Relaxed structures from a DFT study of SiH3SiH2 adsorbed on Ir(111) precovered with 11.6 F per nm²

They can include metastable forms and reference structures, such as a clean host or a free molecule. Learned potentials proposed many of the starting structures, and made any amorphous part.

A slab (F12H5Ir96Si2), relaxed in rev-vdW-DF2 with the first 64 atoms held:
115
Lattice="10.9144 0 0 -5.4572 9.4522 0 0 0 27.5" pbc="T T F"
Ir 1.364 0.788 6
Ir 4.093 0.788 6
Ir 6.822 0.788 6
Ir 9.55 0.788 6
Ir 0 3.151 6
Ir 2.729 3.151 6
Ir 5.457 3.151 6
Ir 8.186 3.151 6
Ir -1.364 5.514 6
Ir 1.364 5.514 6
Ir 4.093 5.514 6
Ir 6.822 5.514 6
Ir -2.729 7.877 6
Ir 0 7.877 6
Ir 2.729 7.877 6
Ir 5.457 7.877 6
Ir 0 0 8.228
Ir 2.729 0 8.228
Ir 5.457 0 8.228
Ir 8.186 0 8.228
Ir -1.364 2.363 8.228
Ir 1.364 2.363 8.228
Ir 4.093 2.363 8.228
Ir 6.822 2.363 8.228
Ir -2.729 4.726 8.228
Ir 0 4.726 8.228
Ir 2.729 4.726 8.228
Ir 5.457 4.726 8.228
Ir -4.093 7.089 8.228
Ir -1.364 7.089 8.228
Ir 1.364 7.089 8.228
Ir 4.093 7.089 8.228
Ir 0 1.575 10.456
Ir 2.729 1.575 10.456
Ir 5.457 1.575 10.456
Ir 8.186 1.575 10.456
Ir -1.364 3.938 10.456
Ir 1.364 3.938 10.456
Ir 4.093 3.938 10.456
Ir 6.822 3.938 10.456
Ir -2.729 6.301 10.456
Ir 0 6.301 10.456
Ir 2.729 6.301 10.456
Ir 5.457 6.301 10.456
Ir -4.093 8.665 10.456
Ir -1.364 8.665 10.456
Ir 1.364 8.665 10.456
Ir 4.093 8.665 10.456
Ir 1.364 0.788 12.684
Ir 4.093 0.788 12.684
Ir 6.822 0.788 12.684
Ir 9.55 0.788 12.684
Ir 0 3.151 12.684
Ir 2.729 3.151 12.684
Ir 5.457 3.151 12.684
Ir 8.186 3.151 12.684
Ir -1.364 5.514 12.684
Ir 1.364 5.514 12.684
Ir 4.093 5.514 12.684
Ir 6.822 5.514 12.684
Ir -2.729 7.877 12.684
Ir 0 7.877 12.684
Ir 2.729 7.877 12.684
Ir 5.457 7.877 12.684
Ir 2.724 0.005 14.935
Ir 5.459 0.002 14.926
Ir 8.207 0.002 14.924
Ir 4.1 2.352 14.95
Ir 6.83 2.354 14.949
Ir -2.717 4.723 14.945
Ir 0.009 4.696 14.907
Ir 2.735 4.709 14.914
Ir 5.466 4.725 14.944
Ir -4.08 7.091 14.948
Ir -1.372 7.097 14.904
Ir 1.364 7.089 14.858
Ir 4.109 7.1 14.917
Ir 0.008 0.001 14.955
Ir -1.359 2.361 14.957
Ir 1.369 2.359 14.955
Ir 0.035 6.309 17.045
Ir 2.723 6.309 17.036
Ir 0.01 1.577 17.105
Ir 2.743 1.573 17.101
Ir 5.467 1.564 17.094
Ir 8.193 1.565 17.098
Ir 6.831 3.94 17.089
Ir -1.336 3.962 17.101
Ir 1.372 3.965 17.102
Ir 4.084 3.957 17.088
Ir -2.693 6.302 17.085
Ir 5.444 6.304 17.089
Ir 4.09 8.649 17.102
Ir -4.077 8.656 17.099
Ir -1.343 8.652 17.169
Ir 1.384 8.659 17.164
H -1.818 8.936 18.788
H 1.588 8.967 18.757
F 0.016 1.575 19
F 2.741 1.579 19.015
F 5.482 1.598 19.011
F 8.203 1.568 19.007
F 6.834 3.946 18.984
F -1.323 3.974 19.007
F 1.382 4.019 19.022
F 4.069 3.99 18.992
F -2.683 6.282 19.005
F 5.423 6.301 18.993
F 4.066 8.619 19.021
F -4.083 8.654 19.014
Si 0.866 7.198 19.071
H 2.01 6.647 19.867
Si -0.954 8.311 20.045
H 4.922 0.133 20.682
H -1.963 7.529 20.792

A slab (F12H5Ir96Si2), relaxed in rev-vdW-DF2 with the first 64 atoms held:
115
Lattice="10.9144 0 0 -5.4572 9.4522 0 0 0 27.5" pbc="T T F"
Ir 1.364 0.788 6
Ir 4.093 0.788 6
Ir 6.822 0.788 6
Ir 9.55 0.788 6
Ir 0 3.151 6
Ir 2.729 3.151 6
Ir 5.457 3.151 6
Ir 8.186 3.151 6
Ir -1.364 5.514 6
Ir 1.364 5.514 6
Ir 4.093 5.514 6
Ir 6.822 5.514 6
Ir -2.729 7.877 6
Ir 0 7.877 6
Ir 2.729 7.877 6
Ir 5.457 7.877 6
Ir 0 0 8.228
Ir 2.729 0 8.228
Ir 5.457 0 8.228
Ir 8.186 0 8.228
Ir -1.364 2.363 8.228
Ir 1.364 2.363 8.228
Ir 4.093 2.363 8.228
Ir 6.822 2.363 8.228
Ir -2.729 4.726 8.228
Ir 0 4.726 8.228
Ir 2.729 4.726 8.228
Ir 5.457 4.726 8.228
Ir -4.093 7.089 8.228
Ir -1.364 7.089 8.228
Ir 1.364 7.089 8.228
Ir 4.093 7.089 8.228
Ir 0 1.575 10.456
Ir 2.729 1.575 10.456
Ir 5.457 1.575 10.456
Ir 8.186 1.575 10.456
Ir -1.364 3.938 10.456
Ir 1.364 3.938 10.456
Ir 4.093 3.938 10.456
Ir 6.822 3.938 10.456
Ir -2.729 6.301 10.456
Ir 0 6.301 10.456
Ir 2.729 6.301 10.456
Ir 5.457 6.301 10.456
Ir -4.093 8.665 10.456
Ir -1.364 8.665 10.456
Ir 1.364 8.665 10.456
Ir 4.093 8.665 10.456
Ir 1.364 0.788 12.684
Ir 4.093 0.788 12.684
Ir 6.822 0.788 12.684
Ir 9.55 0.788 12.684
Ir 0 3.151 12.684
Ir 2.729 3.151 12.684
Ir 5.457 3.151 12.684
Ir 8.186 3.151 12.684
Ir -1.364 5.514 12.684
Ir 1.364 5.514 12.684
Ir 4.093 5.514 12.684
Ir 6.822 5.514 12.684
Ir -2.729 7.877 12.684
Ir 0 7.877 12.684
Ir 2.729 7.877 12.684
Ir 5.457 7.877 12.684
Ir 2.724 0.006 14.935
Ir 5.458 0.002 14.926
Ir 8.207 0.003 14.924
Ir 4.1 2.353 14.95
Ir 6.83 2.354 14.948
Ir -2.717 4.724 14.945
Ir 0.009 4.697 14.907
Ir 2.735 4.71 14.915
Ir 5.466 4.725 14.944
Ir -4.08 7.092 14.948
Ir -1.372 7.098 14.904
Ir 1.364 7.09 14.858
Ir 4.109 7.101 14.918
Ir 0.007 0.002 14.955
Ir -1.359 2.362 14.957
Ir 1.369 2.359 14.955
Ir 0.035 6.31 17.044
Ir 2.721 6.311 17.037
Ir 0.01 1.577 17.105
Ir 2.743 1.574 17.101
Ir 5.467 1.565 17.094
Ir 8.194 1.565 17.098
Ir 6.831 3.941 17.089
Ir -1.336 3.963 17.101
Ir 1.371 3.965 17.101
Ir 4.084 3.958 17.087
Ir -2.693 6.303 17.084
Ir 5.444 6.305 17.089
Ir 4.09 8.65 17.103
Ir -4.077 8.656 17.099
Ir -1.343 8.652 17.172
Ir 1.384 8.661 17.163
H -1.818 8.943 18.789
H 1.579 8.969 18.757
F 0.017 1.576 19
F 2.742 1.581 19.015
F 5.484 1.599 19.01
F 8.204 1.569 19.007
F 6.835 3.947 18.984
F -1.322 3.973 19.007
F 1.382 4.02 19.022
F 4.069 3.991 18.992
F -2.683 6.282 19.005
F 5.424 6.303 18.993
F 4.067 8.622 19.021
F -4.083 8.655 19.014
Si 0.87 7.198 19.071
H 2.015 6.653 19.869
Si -0.952 8.309 20.042
H 4.925 0.129 20.682
H -1.963 7.528 20.787
